Relaxed surfaces of Ni19Ge12 (C2)

Miller indices refer to the conventional cell with roughly a = 11.7 Å, b = 6.7 Å, c = 10.1 Å, beta = 90.1°. A slab's termination, or an adsorbate's site, needn't be the most stable one. Unless it was free, the lattice is the bulk crystal's, which may come from another functional.

A (201) slab (36 Ge and 57 Ni atoms), relaxed in r2SCAN with the first 49 atoms held:
93
Lattice="6.6444 0 0 -3.3222 11.527 0 0 0 29.7978" pbc="T T F"
Ni 4.448 2.093 11.204
Ge 0.127 2.228 11.321
Ni 2.33 9.47 11.301
Ge 1.021 5.2 11.386
Ni 3.329 5.307 11.604
Ni 2.226 1.133 11.916
Ge -0.17 8.376 11.982
Ni -1.023 4.153 12.123
Ge 4.309 0 12.403
Ni 6.635 0 12.403
Ni 2.299 7.374 12.684
Ge 3.152 3.151 12.825
Ni -1.096 10.394 12.89
Ni 0.006 6.22 13.203
Ge 4.343 6.327 13.42
Ni 5.652 2.057 13.505
Ge 3.449 9.299 13.485
Ni 1.126 9.434 13.602
Ni 2.243 5.193 13.929
Ge 1.165 0.977 14.175
Ni -1.139 8.268 14.224
Ge 0.129 4.013 14.324
Ni 4.464 4.07 14.503
Ni 2.162 11.483 14.797
Ge 1.269 7.206 14.899
Ni 2.162 2.929 15.001
Ni -2.18 10.342 15.295
Ge 0.129 10.399 15.474
Ge 4.487 1.908 15.623
Ni -1.139 6.144 15.573
Ni 2.243 9.219 15.869
Ni 1.126 4.978 16.195
Ni 2.33 0.828 16.292
Ge 3.449 5.113 16.313
Ge -2.301 8.085 16.378
Ni 0.006 8.192 16.595
Ni -1.096 4.017 16.908
Ge 3.152 11.261 16.973
Ni 2.299 7.037 17.114
Ge 0.987 2.885 17.395
Ni 3.313 2.885 17.395
Ni -1.023 10.259 17.675
Ge -0.17 6.036 17.816
Ni 5.548 1.752 17.881
Ni 3.329 9.105 18.194
Ge 1.021 9.212 18.412
Ge 3.449 0.656 18.477
Ni 2.33 4.942 18.497
Ni 1.126 0.791 18.594
Ge 3.472 5.428 7.126
Ni -1.042 4.46 7.829
Ge -2.264 8.957 7.786
Ge 0.45 6.211 8.03
Ni -0.022 8.399 7.977
Ni 2.483 7.615 8.113
Ni 3.347 3.313 8.284
Ge 1.017 3.413 8.342
Ni -1.851 6.688 8.596
Ni -0.806 10.656 8.711
Ge 1.463 9.716 9.034
Ge 3.639 1.124 9.083
Ni 5.663 2.353 9.052
Ni 2.3 5.397 9.282
Ni 1.298 1.288 9.416
Ge 4.623 4.358 9.922
Ni -1.314 8.641 10.031
Ni 5.568 0.106 10.096
Ni 1.013 7.45 10.184
Ge 3.371 7.451 10.428
Ni 2.18 3.295 10.613
Ge -2.197 10.712 10.559
Ni -1.119 6.351 10.98
Ni -1.105 8.07 18.817
Ni 2.194 11.134 19.196
Ni -0.058 3.694 19.387
Ge 3.471 6.783 19.376
Ni 1.142 7.047 19.44
Ge 4.296 3.867 19.472
Ni 2.236 2.813 19.808
Ge -2.083 10.112 19.868
Ni -1.066 5.859 19.961
Ni 4.539 1.607 20.338
Ni 2.126 9.113 20.577
Ge 0.236 1.739 20.658
Ni 2.28 0.539 20.793
Ge 1.361 4.929 20.8
Ni -2.187 7.919 21.058
Ge 0.079 7.906 21.378
Ge 0.937 11.027 21.457
Ni 3.269 11.126 21.562
Ni 2.212 6.985 21.655
Ni -1.083 9.888 21.946
Ge 3.328 9.017 22.725
